Relaxed structures: I-43d Cu15Si4(110) on P42/mnm RuO2(100)

2 cells of Cu15Si4(110) on 9 of RuO2(100), with [001] along [02-1]; the film is strained by −1.2% and −2.7% in the plane and +2.1% along its normal. The learned potential PET-MAD placed the film on the substrate, for up to three pairs of terminations. DFT then relaxed up to 6 Å on each side of the interface, with the rest of the substrate held and the rest of the film rigid, and the same atoms of each slab alone.

The interface (120 Cu, 108 O, 54 Ru and 32 Si atoms), relaxed in r2SCAN+rVV10:
314
Lattice="3.1103 8.9371 0 -12.441 4.4686 0 0 0 40.32" pbc="T T F"
O -3.111 1.589 6.746
O -0.001 1.589 6.746
O -9.332 6.058 6.746
O -6.221 6.058 6.746
O -3.111 6.058 6.746
O -0.001 6.057 6.746
O -9.332 10.526 6.746
O -6.221 10.526 6.746
O -3.111 10.526 6.746
Ru -4.666 2.157 7.674
Ru -1.556 2.157 7.674
Ru -10.886 6.625 7.674
Ru -7.776 6.625 7.674
Ru -4.666 6.625 7.674
Ru -1.556 6.625 7.674
Ru 1.555 6.625 7.674
Ru -7.776 11.094 7.674
Ru -4.666 11.094 7.674
O -6.219 3.132 8.52
O -3.109 3.132 8.52
O 0.001 3.132 8.52
O -9.329 7.601 8.52
O -6.219 7.601 8.52
O -3.109 7.601 8.52
O 0.001 7.601 8.52
O -9.329 12.069 8.52
O -6.219 12.069 8.52
O -1.555 0.871 9.047
O -10.886 5.34 9.047
O -7.775 5.34 9.047
O -4.665 5.34 9.047
O -1.555 5.34 9.047
O 1.555 5.34 9.047
O -7.775 9.808 9.047
O -4.665 9.808 9.047
O -1.555 9.808 9.047
Ru 0 0.006 9.915
Ru -9.331 4.475 9.915
Ru -6.22 4.475 9.915
Ru -3.11 4.475 9.915
Ru 0 4.475 9.915
Ru -9.331 8.943 9.915
Ru -6.22 8.943 9.915
Ru -3.11 8.943 9.915
Ru 0 8.943 9.915
O -7.775 3.604 10.784
O -4.665 3.604 10.784
O -1.554 3.604 10.784
O -10.885 8.073 10.784
O -7.775 8.073 10.784
O -4.665 8.073 10.784
O -1.555 8.073 10.784
O 1.556 8.073 10.784
O -7.775 12.541 10.784
O -3.11 1.369 11.295
O 0.001 1.369 11.295
O -9.33 5.838 11.295
O -6.22 5.838 11.295
O -3.11 5.838 11.295
O 0.001 5.838 11.295
O -9.33 10.306 11.295
O -6.22 10.306 11.295
O -3.11 10.306 11.295
Ru -4.665 2.234 12.158
Ru -1.555 2.234 12.158
Ru -10.886 6.703 12.158
Ru -7.776 6.703 12.158
Ru -4.665 6.703 12.158
Ru -1.555 6.703 12.158
Ru 1.555 6.703 12.158
Ru -7.776 11.171 12.158
Ru -4.665 11.171 12.158
O -6.221 3.104 13.028
O -3.11 3.104 13.028
O 0 3.104 13.028
O -9.331 7.572 13.028
O -6.221 7.572 13.028
O -3.11 7.572 13.028
O 0 7.572 13.028
O -9.331 12.041 13.028
O -6.221 12.041 13.028
O -1.555 0.869 13.523
O -10.886 5.338 13.523
O -7.776 5.338 13.523
O -4.665 5.338 13.523
O -1.555 5.338 13.523
O 1.555 5.338 13.523
O -7.776 9.806 13.523
O -4.665 9.806 13.523
O -1.555 9.806 13.523
Ru -9.331 4.453 14.402
Ru -6.223 4.457 14.403
Ru -3.119 4.475 14.386
Ru 0.002 4.475 14.368
Ru -9.327 8.935 14.374
Ru -6.216 8.939 14.384
Ru -3.108 8.943 14.387
Ru 0.008 8.931 14.385
Ru -9.331 13.389 14.393
O -1.559 3.619 15.222
O -10.882 8.077 15.226
O -7.772 8.071 15.236
O -4.669 8.076 15.247
O -1.545 8.081 15.238
O -7.775 3.573 15.278
O -4.678 3.588 15.264
O 1.57 8.037 15.264
O -7.774 12.514 15.266
O -3.132 1.372 15.741
O -0.019 1.383 15.723
O 0.008 5.828 15.742
O -9.36 5.833 15.762
O -6.205 5.837 15.774
O -3.094 5.86 15.751
O -9.319 10.255 15.784
O -6.2 10.262 15.805
O -3.091 10.264 15.83
Ru -1.576 2.287 16.566
Ru -10.925 6.743 16.6
Ru -7.78 6.731 16.611
Ru -4.641 6.747 16.63
Ru -1.527 6.759 16.602
Ru -7.768 11.153 16.628
Ru -4.645 2.253 16.661
Ru 1.556 6.655 16.651
Ru -4.648 11.161 16.679
O -3.099 3.188 17.421
O -0.033 3.157 17.398
O -9.355 7.577 17.448
O -3.085 7.638 17.448
O 0.059 7.609 17.435
O -6.201 3.117 17.507
O -6.232 7.57 17.482
O -9.335 11.993 17.459
O -6.223 12.028 17.504
O -1.601 0.958 17.915
O -11.03 5.42 18.027
O -7.82 5.385 17.968
O -1.518 5.437 17.972
O 1.507 5.331 18.087
O -4.587 5.433 18.064
O -7.766 9.777 18.114
O -4.599 9.872 18.262
O -1.412 9.911 18.258
Ru -9.462 4.531 18.745
Ru -6.209 4.549 18.736
Ru 2.847 8.898 18.821
Ru -0.124 4.387 18.916
Ru -2.955 4.472 18.853
Ru -9.396 8.822 18.866
Ru -2.967 8.828 18.946
Ru -6.142 8.779 18.983
Ru 0.219 8.829 18.993
O -1.367 7.838 19.619
O -1.564 3.169 19.654
O -7.836 3.704 19.664
O -4.581 3.725 19.739
O -4.569 7.884 19.694
O -10.984 8.018 19.681
Cu -7.444 10.832 19.686
O -7.976 12.667 19.708
O 1.641 7.639 19.8
O -7.812 7.764 19.798
Cu -4.171 1.851 20.1
Cu -4.665 10.696 20.072
Cu -1.188 6.278 20.667
Cu -1.515 1.493 20.763
Cu 1.438 6.039 20.771
Cu -6.145 3.503 21.057
Cu -8.402 4.882 21.136
Cu -11.547 4.935 21.166
Cu -3.857 7.039 21.188
Cu -1.834 3.831 21.412
Si -8 7.264 21.37
Cu -10.347 8.203 21.482
Cu -4.106 4.647 21.608
Cu -6.499 9.912 21.612
Cu -2.73 10.089 21.62
Si -0.408 9.309 21.802
Cu -8.678 11.085 21.776
Cu 1.811 8.231 21.905
Cu -6.277 5.776 22.129
Si 0.134 2.35 22.444
Cu 0.068 4.811 22.352
Cu -4.687 11.47 22.45
Si -2.311 5.744 22.611
Cu -9.928 6.098 22.631
Si -4.547 9.031 22.588
Si -6.88 12.428 22.578
Cu -3.863 2.449 22.905
Cu -2.327 8.127 22.948
Cu -0.184 7.155 22.998
Cu -8.61 8.982 23.032
Si 1.931 5.897 23.141
Cu -6.485 7.936 23.195
Cu -1.771 1.258 23.33
Si -5.862 3.629 23.316
Cu -11.866 4.685 23.599
Cu -8.14 4.752 23.553
Cu -4.297 6.808 23.564
Cu -1.481 3.792 23.879
Cu -10.864 7.976 24.003
Cu -6.194 10.483 23.993
Cu -3.108 10.22 24.115
Cu -3.814 4.522 24.267
Cu -8.542 11.238 24.273
Cu -0.66 9.338 24.414
Cu -8.385 7.055 24.49
Cu -6.125 5.554 24.645
Cu 1.623 7.804 24.553
Cu -2.025 6.096 24.895
Cu -9.85 3.729 25.014
Cu 0.327 5.459 24.995
Cu -0.277 2.058 25.095
Cu -4.986 8.696 25.099
Cu -7.412 3.147 25.178
Si -2.735 2.464 25.384
Si -7.458 9.136 25.401
Cu -5.04 2.861 25.543
Cu -10.405 6.046 25.538
Cu -9.772 9.569 25.52
Cu -2.652 8.308 25.634
Si -8.162 5.267 26.039
Si -4.26 6.418 25.973
Si -0.379 7.525 26.005
Si -8.944 13.125 25.971
Cu -6.546 7.182 26.355
Cu 1.23 9.416 26.355
Cu -1.173 3.972 26.479
Cu -5.838 10.675 26.479
Si 1.145 3.584 26.609
Si -3.52 10.287 26.609
Cu -3.535 4.322 26.835
Cu -8.858 7.603 26.848
Cu -1.082 9.837 26.848
Cu -8.2 11.024 26.835
Cu -5.925 4.927 27.037
Cu 1.851 7.161 27.037
Cu -9.978 4.381 27.362
Cu -2.203 6.615 27.362
Cu 0.074 1.507 27.531
Cu -4.592 8.21 27.531
Cu -7.68 3.401 27.725
Cu 0.096 5.635 27.725
Cu -2.43 2.413 27.907
Cu -7.095 9.115 27.907
Cu -5.281 2.691 28.082
Cu -9.946 9.394 28.082
Cu -8.095 5.706 28.4
Cu -0.319 7.94 28.4
Cu -4.163 5.933 28.586
Cu -10.328 6.764 28.559
Cu -2.552 8.998 28.559
Cu -8.828 12.636 28.586
Si -1.963 4.726 28.792
Si -6.628 11.429 28.792
Cu 0.048 3.525 28.896
Cu -4.617 10.228 28.896
Cu -6.231 7.072 29.054
Cu 1.545 9.306 29.054
Si -6.134 4.557 29.378
Si 1.642 6.791 29.378
Si -8.457 7.925 29.499
Si -0.681 10.159 29.499
Cu -3.864 3.736 29.727
Cu -8.53 10.438 29.727
Cu -9.995 4.65 29.914
Cu -2.219 6.884 29.914
Si 0.358 1.335 30.012
Si -4.308 8.038 30.012
Cu -1.879 2.509 30.341
Cu -7.954 3.408 30.32
Cu -0.178 5.642 30.32
Cu -6.544 9.212 30.341
Cu -5.694 2.419 30.545
Cu -10.359 9.122 30.545
Cu -7.57 5.994 30.825
Cu 0.206 8.228 30.825
Cu -4.85 5.726 30.95
Cu -9.975 6.784 31.03
Cu -2.199 9.019 31.03
Cu -9.515 12.429 30.95
Cu 0.162 3.293 31.346
Cu -2.281 4.831 31.252
Cu -4.504 9.996 31.346
Cu -6.946 11.533 31.252
Cu -1.134 1.009 32.132
Cu -3.567 1.474 32.07
Cu -5.799 7.712 32.132
Cu -8.232 8.177 32.07
Cu -6.498 4.172 32.228
Cu -11.211 5.033 32.228
Cu 1.278 6.407 32.228
Cu -3.435 7.267 32.228
Si -8.902 4.626 32.342
Si -1.126 6.86 32.342
Cu -4.188 3.735 32.574
Cu -8.853 10.438 32.574
Si -1.935 3.085 32.915
Si -10.502 8.634 32.915
Si -6.601 9.788 32.915
Si -2.726 10.869 32.915
Cu -0.345 4.828 33.194
Cu -5.011 11.531 33.194
Cu -7.299 6.189 33.318
Cu 0.477 8.424 33.318
Si -4.99 5.837 33.406
Si 2.786 8.071 33.406
Cu -9.698 6.534 33.489
Cu -1.922 8.768 33.489
Cu 0.315 2.472 33.605
Cu -2.688 5.381 33.598
Cu -4.351 9.175 33.605
Cu -7.353 12.084 33.598

The strained slab of I-43d Cu15Si4(110) alone (120 Cu and 32 Si atoms), relaxed in r2SCAN+rVV10:
152
Lattice="3.1103 8.9371 0 -12.441 4.4686 0 0 0 26.88" pbc="T T F"
Cu -3.792 2.437 6.923
Cu -8.457 9.14 6.923
Cu -6.067 3.684 7.111
Cu 1.709 5.918 7.111
Cu -1.582 1.311 7.252
Cu -6.247 8.014 7.252
Cu -8.35 4.814 7.451
Cu -0.574 7.048 7.451
Cu -11.808 4.749 7.598
Cu -4.033 6.983 7.598
Cu -1.862 3.641 7.741
Cu -6.528 10.344 7.741
Cu -10.378 8.122 7.949
Cu -2.602 10.356 7.949
Cu -4.078 4.602 8.064
Si -8.217 7.089 8.149
Si -0.441 9.323 8.149
Cu -8.743 11.305 8.064
Cu -6.184 5.819 8.347
Cu 1.591 8.053 8.347
Cu 0.036 4.882 8.547
Cu -4.629 11.584 8.547
Si 0.073 2.41 8.566
Si -4.593 9.113 8.566
Si -2.206 5.79 8.756
Si -6.872 12.493 8.756
Cu -10.115 5.964 9.008
Cu -2.34 8.198 9.008
Cu -3.812 2.479 9.425
Cu -8.478 9.182 9.425
Si -5.862 3.641 9.542
Si 1.914 5.875 9.542
Cu -1.752 1.222 9.751
Cu -8.082 4.852 9.819
Cu -0.307 7.086 9.819
Cu -6.418 7.925 9.751
Cu -11.937 4.697 9.991
Cu -4.162 6.931 9.991
Cu -1.438 3.827 10.187
Cu -6.103 10.53 10.187
Cu -10.982 7.984 10.34
Cu -3.206 10.218 10.34
Cu -3.814 4.575 10.612
Cu -8.479 11.277 10.612
Cu -8.492 7.131 10.721
Cu -0.717 9.365 10.721
Cu -6.077 5.568 10.935
Cu 1.699 7.802 10.935
Cu -9.808 3.81 11.232
Cu -2.032 6.044 11.232
Cu -0.291 2.09 11.456
Cu -7.412 3.192 11.455
Cu 0.363 5.427 11.455
Cu -4.956 8.793 11.456
Si -2.73 2.497 11.718
Si -7.396 9.2 11.718
Cu -5.056 2.856 11.817
Cu -9.721 9.559 11.817
Cu -10.415 6.08 11.902
Cu -2.64 8.314 11.902
Si -8.148 5.327 12.315
Si -4.25 6.443 12.316
Si -0.372 7.561 12.315
Si -8.915 13.146 12.316
Cu -6.536 7.207 12.667
Cu 1.24 9.442 12.667
Cu -1.163 3.998 12.79
Cu -5.828 10.7 12.79
Si 1.155 3.61 12.92
Si -3.51 10.313 12.92
Cu -3.525 4.347 13.147
Cu -8.19 11.05 13.147
Cu -8.848 7.628 13.159
Cu -1.072 9.862 13.159
Cu -5.915 4.953 13.348
Cu 1.861 7.187 13.348
Cu -9.968 4.407 13.673
Cu -2.193 6.641 13.673
Cu 0.084 1.532 13.842
Cu -4.582 8.235 13.842
Cu -7.67 3.426 14.036
Cu 0.106 5.66 14.036
Cu -2.42 2.438 14.218
Cu -7.085 9.141 14.218
Cu -5.271 2.717 14.393
Cu -9.936 9.42 14.393
Cu -8.085 5.731 14.711
Cu -0.309 7.966 14.711
Cu -4.153 5.959 14.897
Cu -10.318 6.789 14.871
Cu -2.542 9.024 14.871
Cu -8.818 12.662 14.897
Si -1.953 4.752 15.104
Si -6.618 11.455 15.104
Cu 0.058 3.55 15.207
Cu -4.607 10.253 15.207
Cu -6.221 7.098 15.365
Cu 1.555 9.332 15.365
Si -6.124 4.582 15.69
Si 1.652 6.816 15.69
Si -8.447 7.95 15.81
Si -0.671 10.184 15.81
Cu -3.854 3.761 16.039
Cu -8.52 10.464 16.039
Cu -9.984 4.675 16.225
Cu -2.209 6.91 16.225
Si 0.368 1.361 16.324
Si -4.298 8.064 16.324
Cu -7.944 3.434 16.632
Cu -0.168 5.668 16.632
Cu -1.869 2.535 16.652
Cu -6.534 9.238 16.652
Cu -5.683 2.444 16.857
Cu -10.349 9.147 16.857
Cu -7.56 6.019 17.137
Cu 0.216 8.253 17.137
Cu -4.84 5.751 17.262
Cu -9.965 6.81 17.341
Cu -2.189 9.044 17.341
Cu -9.505 12.454 17.262
Cu -2.271 4.856 17.563
Cu -6.936 11.559 17.563
Cu 0.172 3.319 17.657
Cu -4.494 10.021 17.657
Cu -1.123 1.034 18.444
Cu -3.557 1.5 18.381
Cu -5.789 7.737 18.444
Cu -8.222 8.202 18.381
Cu -6.488 4.198 18.539
Cu -11.201 5.059 18.54
Cu 1.288 6.432 18.539
Cu -3.425 7.293 18.54
Si -8.892 4.651 18.653
Si -1.116 6.885 18.653
Cu -4.177 3.761 18.885
Cu -8.843 10.464 18.885
Si -1.925 3.11 19.226
Si -10.492 8.66 19.226
Si -6.59 9.813 19.226
Si -2.716 10.894 19.226
Cu -0.335 4.854 19.505
Cu -5.001 11.556 19.505
Cu -7.289 6.215 19.629
Cu 0.487 8.449 19.629
Si -4.98 5.862 19.718
Si 2.796 8.097 19.718
Cu -9.688 6.559 19.801
Cu -1.912 8.794 19.801
Cu 0.325 2.498 19.917
Cu -2.678 5.406 19.909
Cu -4.341 9.2 19.917
Cu -7.343 12.109 19.909

The interface (120 Cu, 108 O, 54 Ru and 32 Si atoms), relaxed in r2SCAN+rVV10:
314
Lattice="3.1103 8.9371 0 -12.441 4.4686 0 0 0 40.32" pbc="T T F"
O -3.111 1.589 6.556
O -0.001 1.589 6.556
O -9.332 6.058 6.556
O -6.221 6.058 6.556
O -3.111 6.058 6.556
O -0.001 6.057 6.556
O -9.332 10.526 6.556
O -6.221 10.526 6.556
O -3.111 10.526 6.556
Ru -4.666 2.157 7.484
Ru -1.556 2.157 7.484
Ru -10.886 6.625 7.484
Ru -7.776 6.625 7.484
Ru -4.666 6.625 7.484
Ru -1.556 6.625 7.484
Ru 1.555 6.625 7.484
Ru -7.776 11.094 7.484
Ru -4.666 11.094 7.484
O -6.219 3.132 8.329
O -3.109 3.132 8.329
O 0.001 3.132 8.329
O -9.329 7.601 8.329
O -6.219 7.601 8.329
O -3.109 7.601 8.329
O 0.001 7.601 8.329
O -9.329 12.069 8.329
O -6.219 12.069 8.329
O -1.555 0.871 8.856
O -10.886 5.34 8.856
O -7.775 5.34 8.856
O -4.665 5.34 8.856
O -1.555 5.34 8.856
O 1.555 5.34 8.856
O -7.775 9.808 8.856
O -4.665 9.808 8.856
O -1.555 9.808 8.856
Ru 0 0.006 9.725
Ru -9.331 4.475 9.725
Ru -6.22 4.475 9.725
Ru -3.11 4.475 9.725
Ru 0 4.475 9.725
Ru -9.331 8.943 9.725
Ru -6.22 8.943 9.725
Ru -3.11 8.943 9.725
Ru 0 8.943 9.725
O -7.775 3.604 10.593
O -4.665 3.604 10.593
O -1.554 3.604 10.593
O -10.885 8.073 10.593
O -7.775 8.073 10.593
O -4.665 8.073 10.593
O -1.555 8.073 10.593
O 1.556 8.073 10.593
O -7.775 12.541 10.593
O -3.11 1.369 11.104
O 0.001 1.369 11.104
O -9.33 5.838 11.104
O -6.22 5.838 11.104
O -3.11 5.838 11.104
O 0.001 5.838 11.104
O -9.33 10.306 11.104
O -6.22 10.306 11.104
O -3.11 10.306 11.104
Ru -4.665 2.234 11.968
Ru -1.555 2.234 11.968
Ru -10.886 6.703 11.968
Ru -7.776 6.703 11.968
Ru -4.665 6.703 11.968
Ru -1.555 6.703 11.968
Ru 1.555 6.703 11.968
Ru -7.776 11.171 11.968
Ru -4.665 11.171 11.968
O -6.221 3.104 12.837
O -3.11 3.104 12.837
O 0 3.104 12.837
O -9.331 7.572 12.837
O -6.221 7.572 12.837
O -3.11 7.572 12.837
O 0 7.572 12.837
O -9.331 12.041 12.837
O -6.221 12.041 12.837
O -1.555 0.869 13.333
O -10.886 5.338 13.333
O -7.776 5.338 13.333
O -4.665 5.338 13.333
O -1.555 5.338 13.333
O 1.555 5.338 13.333
O -7.776 9.806 13.333
O -4.665 9.806 13.333
O -1.555 9.806 13.333
Ru -9.337 4.475 14.192
Ru -6.212 4.467 14.191
Ru -3.113 4.452 14.202
Ru -0.002 4.464 14.198
Ru -9.33 8.93 14.193
Ru -6.218 8.931 14.189
Ru -3.108 8.936 14.191
Ru 0.001 8.936 14.203
Ru 3.109 8.932 14.205
O -7.773 3.618 15.019
O -4.663 8.055 15.038
O -4.652 3.577 15.084
O -1.562 3.59 15.063
O -10.885 8.067 15.061
O -7.779 8.07 15.054
O -1.555 8.067 15.051
O 1.553 8.052 15.054
O -7.778 12.521 15.064
O -3.114 1.334 15.628
O -0.013 1.361 15.597
O -9.326 5.832 15.59
O -6.232 5.83 15.56
O -3.113 5.815 15.567
O -0.008 5.814 15.586
O -9.312 10.269 15.586
O -6.188 10.299 15.561
O -3.095 10.301 15.566
Ru -7.768 6.731 16.447
Ru -4.667 6.705 16.412
Ru -1.57 6.719 16.433
Ru 1.561 6.691 16.433
Ru -7.739 11.151 16.438
Ru -4.637 11.249 16.373
Ru -4.67 2.217 16.503
Ru -1.566 2.27 16.455
Ru -10.888 6.728 16.455
O -6.202 3.165 17.243
O -6.202 7.616 17.222
O -3.141 7.618 17.193
O -0.001 7.613 17.24
O -9.328 12.011 17.218
O -6.196 12.108 17.21
O -3.115 3.115 17.333
O -0.004 3.15 17.271
O -9.31 7.575 17.31
O -4.689 5.37 17.819
O -4.605 10.025 17.83
O -10.901 5.392 17.857
O -7.746 5.412 17.875
O -1.603 5.421 17.874
O 1.615 5.354 17.859
O -7.693 9.833 17.895
O -1.569 0.968 17.981
O -1.641 9.847 17.978
Ru -9.306 4.463 18.608
Ru 0 4.512 18.594
Ru -9.262 8.902 18.649
Ru -5.939 8.922 18.637
Ru -9.303 13.306 18.566
Ru -6.214 4.439 18.65
Ru -3.172 4.499 18.681
Ru -3.281 8.88 18.726
Ru -0.101 8.85 18.691
O -1.703 7.865 19.333
O -7.711 12.48 19.335
O -4.676 7.642 19.401
O 1.488 7.785 19.386
O -4.697 3.306 19.545
O -1.535 3.678 19.544
O -7.822 3.612 19.59
O -10.943 7.957 19.55
O -7.525 7.95 19.568
Cu -1.548 1.766 19.844
Cu -5.089 6.285 20.624
Cu -7.541 9.739 20.628
Cu 0.768 6.621 20.762
Cu -5.336 10.996 20.846
Cu 2.456 8.632 20.949
Si -4.818 3.868 21.108
Cu -7.086 4.878 21.131
Cu -9.251 5.994 21.129
Si -7.27 7.276 21.117
Si -11.117 7.381 21.095
Cu -1.288 8.405 21.06
Cu -7.619 12.068 21.143
Cu -0.774 4.373 21.195
Cu -2.977 5.326 21.234
Si -3.514 9.604 21.16
Si 0.498 9.829 21.711
Si -9.467 10.758 21.797
Cu -9.232 8.33 22.133
Cu -0.653 2.111 22.207
Cu -5.495 8.626 22.171
Cu -1.635 10.615 22.218
Cu -11.173 5.195 22.293
Cu -3.277 7.479 22.346
Si -1.094 6.376 22.407
Cu -6.735 2.879 22.496
Si -8.963 4.058 22.487
Cu -2.92 3.168 22.61
Cu 1.098 5.011 22.571
Cu -5.668 6.011 22.99
Cu -7.53 9.741 22.977
Cu 1.925 8.157 23.162
Cu -8.345 6.372 23.333
Cu -0.685 8.586 23.382
Cu -3.228 5.378 23.646
Cu -3.457 9.507 23.634
Cu -7.971 12.064 23.572
Cu -0.957 4.296 23.747
Cu -11.103 7.221 23.668
Cu -5.597 11.033 23.774
Cu -5.032 3.826 24.094
Cu -2.059 1.3 24.188
Cu -9.726 10.509 24.19
Cu -6.682 7.87 24.326
Cu -7.437 4.39 24.356
Cu 0.284 6.57 24.409
Si -12.155 5.184 24.574
Si -4.353 7.381 24.562
Cu -9.807 4.885 24.673
Cu -2.023 7.092 24.764
Cu -9.052 8.26 24.811
Cu -1.307 10.514 24.832
Si -2.832 3.478 25.135
Si 1.081 4.541 25.228
Si -7.472 10.184 25.237
Si -3.574 11.283 25.21
Cu -0.56 2.702 25.596
Cu -5.892 5.872 25.623
Cu -5.21 9.405 25.574
Cu 1.839 8.172 25.658
Si -8.204 6.287 25.836
Si -0.451 8.547 25.845
Cu -2.9 9.01 26.049
Cu -3.551 5.563 26.103
Cu -10.668 6.761 26.068
Cu -8.23 12.281 26.059
Cu -1.161 4.954 26.238
Cu -5.826 11.657 26.238
Cu -4.883 3.265 26.563
Cu -9.549 9.968 26.563
Cu -2.494 1.671 26.732
Cu -7.16 8.374 26.732
Cu -7.182 4.246 26.926
Cu 0.594 6.48 26.926
Cu 0.009 0.765 27.108
Cu -4.656 7.468 27.108
Cu -9.581 4.955 27.283
Cu -1.805 7.19 27.283
Cu 1.009 4.175 27.601
Cu -3.656 10.878 27.601
Cu -2.922 3.968 27.799
Cu -9.197 7.598 27.812
Cu -1.422 9.833 27.812
Cu -7.587 10.671 27.799
Si -5.106 5.166 28.029
Si -9.772 11.869 28.029
Cu -7.146 6.355 28.152
Cu 0.63 8.589 28.152
Cu -0.87 2.811 28.287
Cu -5.536 9.514 28.287
Si -0.96 5.303 28.615
Si -11.062 6.422 28.628
Si -3.286 8.656 28.628
Si -5.625 12.005 28.615
Cu -3.196 6.16 29.035
Cu -7.862 12.863 29.035
Si -2.78 1.804 29.244
Cu -4.792 3.036 29.169
Si -7.446 8.507 29.244
Cu -9.457 9.739 29.169
Cu -0.61 0.602 29.438
Cu -5.275 7.304 29.438
Cu -6.854 4.251 29.475
Cu 0.922 6.486 29.475
Cu -9.098 5.295 29.72
Cu -1.322 7.529 29.72
Cu 0.535 3.812 30.01
Cu -4.131 10.515 30.01
Cu -2.367 4.118 30.206
Cu -7.033 10.821 30.206
Cu -9.535 7.582 30.319
Cu -1.76 9.816 30.319
Cu -4.86 5.125 30.591
Cu -9.525 11.828 30.591
Cu -7.209 6.597 30.695
Cu 0.567 8.831 30.695
Cu -11.293 5.957 30.931
Cu -3.517 8.192 30.931
Cu -8.401 3.391 31.124
Cu -0.625 5.625 31.124
Cu -1.22 2.157 31.162
Cu -5.886 8.86 31.162
Si -5.898 2.967 31.416
Si -10.564 9.67 31.416
Cu -3.581 2.492 31.579
Cu -8.246 9.195 31.579
Cu -2.912 6.057 31.95
Cu -7.578 12.76 31.95
Si -9.071 5.663 32.178
Si -1.295 7.898 32.178
Si -5.18 6.758 32.43
Si 2.595 8.992 32.43
Cu 0.265 3.675 32.523
Cu -6.786 4.948 32.455
Cu 0.99 7.182 32.455
Cu -4.4 10.378 32.523
Si -2.089 3.959 32.698
Si -6.754 10.662 32.698
Cu -9.812 7.809 32.842
Cu -2.037 10.044 32.842
Cu -4.426 4.393 32.918
Cu -9.091 11.096 32.918
Cu -7.476 7.243 33.02
Cu 0.299 9.477 33.02
Cu -11.181 5.873 33.339
Cu -3.406 8.107 33.339
Cu -8.674 3.635 33.483
Cu -0.898 5.869 33.483
Cu -1.074 2.049 33.641
Cu -5.739 8.752 33.641
Cu -6.28 3.03 33.82
Cu 1.496 5.265 33.82

The strained slab of I-43d Cu15Si4(110) alone (120 Cu and 32 Si atoms), relaxed in r2SCAN+rVV10:
152
Lattice="3.1103 8.9371 0 -12.441 4.4686 0 0 0 26.88" pbc="T T F"
Cu -2.93 2.981 6.819
Cu -7.595 9.684 6.819
Cu -9.263 6.115 7.199
Cu -5.068 6.589 7.159
Cu -1.487 8.35 7.199
Cu 2.708 8.823 7.159
Cu -2.899 5.41 7.257
Cu -7.564 12.113 7.256
Si -11.341 7.266 7.405
Si -3.565 9.5 7.405
Cu -0.859 4.086 7.521
Cu -5.524 10.789 7.521
Cu -7.021 5.134 7.652
Cu 0.755 7.369 7.652
Si -7.224 7.499 7.729
Si 0.552 9.733 7.729
Si -4.792 4.197 7.836
Si -9.457 10.9 7.836
Cu -4.715 1.721 8.04
Cu -9.38 8.424 8.039
Si -8.904 4.057 8.529
Si -1.129 6.291 8.529
Cu -6.707 2.89 8.621
Cu 1.068 5.124 8.621
Cu -10.998 5.212 8.643
Cu -3.222 7.446 8.643
Cu -0.682 1.917 8.71
Cu -5.348 8.62 8.71
Cu -2.894 2.945 9.175
Cu -7.559 9.647 9.175
Cu -5.587 6.018 9.438
Cu 2.188 8.252 9.438
Cu -8.528 6.42 9.52
Cu -0.752 8.654 9.52
Cu -3.21 5.292 9.78
Cu -7.875 11.995 9.78
Cu -11.074 7.348 9.857
Cu -3.299 9.582 9.857
Cu -0.875 4.372 10.033
Cu -5.54 11.075 10.033
Cu -5.016 3.778 10.306
Cu -9.681 10.481 10.306
Cu -7.378 4.438 10.512
Cu 0.397 6.673 10.512
Cu -2.056 1.106 10.576
Cu -6.721 7.808 10.576
Cu -9.722 4.771 10.922
Si -12.056 5.182 10.872
Cu -1.946 7.005 10.922
Si -4.28 7.416 10.872
Cu -4.374 1.582 11.089
Cu -9.039 8.284 11.089
Si -2.769 3.48 11.451
Si 1.122 4.604 11.467
Si -7.435 10.183 11.451
Si -3.544 11.307 11.467
Cu -0.514 2.7 11.804
Cu -5.179 9.403 11.804
Cu -5.862 5.879 11.941
Cu 1.913 8.113 11.941
Si -8.179 6.281 12.038
Si -0.403 8.515 12.038
Cu -10.622 6.749 12.247
Cu -2.847 8.983 12.247
Cu -3.505 5.567 12.301
Cu -8.17 12.27 12.301
Cu -1.121 4.956 12.469
Cu -5.787 11.659 12.469
Cu -4.844 3.268 12.794
Cu -9.509 9.971 12.794
Cu -2.455 1.673 12.963
Cu -7.12 8.376 12.963
Cu -7.142 4.248 13.157
Cu 0.633 6.483 13.157
Cu 0.049 0.768 13.339
Cu -4.617 7.471 13.339
Cu -9.541 4.958 13.514
Cu -1.765 7.192 13.514
Cu 1.049 4.177 13.832
Cu -3.617 10.88 13.832
Cu -2.882 3.97 14.03
Cu -9.158 7.601 14.043
Cu -1.382 9.835 14.043
Cu -7.547 10.673 14.03
Si -5.067 5.169 14.26
Si -9.732 11.872 14.26
Cu -7.106 6.357 14.383
Cu 0.669 8.592 14.383
Cu -0.831 2.813 14.518
Cu -5.496 9.516 14.518
Si -0.92 5.305 14.846
Si -5.586 12.008 14.846
Si -11.022 6.424 14.86
Si -3.247 8.659 14.86
Cu -10.932 3.928 15.266
Cu -3.157 6.162 15.266
Cu -4.752 3.039 15.4
Cu -9.418 9.742 15.4
Si -2.741 1.806 15.475
Si -7.406 8.509 15.475
Cu -0.57 0.604 15.67
Cu -6.814 4.254 15.706
Cu 0.961 6.488 15.706
Cu -5.235 7.307 15.67
Cu -9.058 5.297 15.952
Cu -1.282 7.532 15.952
Cu 0.574 3.814 16.241
Cu -4.091 10.517 16.241
Cu -2.328 4.12 16.437
Cu -6.993 10.823 16.437
Cu -9.496 7.584 16.55
Cu -1.72 9.818 16.55
Cu -4.821 5.128 16.823
Cu -9.486 11.831 16.823
Cu -7.17 6.599 16.926
Cu 0.606 8.833 16.926
Cu -11.253 5.96 17.162
Cu -3.478 8.194 17.162
Cu -1.181 2.16 17.393
Cu -8.361 3.393 17.356
Cu -0.586 5.627 17.356
Cu -5.846 8.862 17.393
Si -5.859 2.97 17.648
Si -10.524 9.672 17.648
Cu -3.541 2.494 17.81
Cu -8.207 9.197 17.81
Cu -10.648 3.825 18.181
Cu -2.873 6.06 18.181
Si -9.031 5.666 18.409
Si -1.256 7.9 18.409
Cu -6.746 4.95 18.686
Si -5.141 6.76 18.661
Cu 1.029 7.185 18.686
Si 2.635 8.994 18.661
Cu 0.305 3.677 18.755
Cu -4.36 10.38 18.755
Si -2.049 3.961 18.929
Si -6.715 10.664 18.929
Cu -4.386 4.395 19.149
Cu -9.773 7.812 19.073
Cu -1.997 10.046 19.073
Cu -9.052 11.098 19.149
Cu -7.437 7.245 19.252
Cu 0.339 9.48 19.252
Cu -11.142 5.875 19.57
Cu -3.366 8.11 19.57
Cu -8.634 3.637 19.714
Cu -0.859 5.872 19.714
Cu -1.034 2.051 19.872
Cu -5.699 8.754 19.872
Cu -6.24 3.033 20.052
Cu 1.535 5.267 20.052
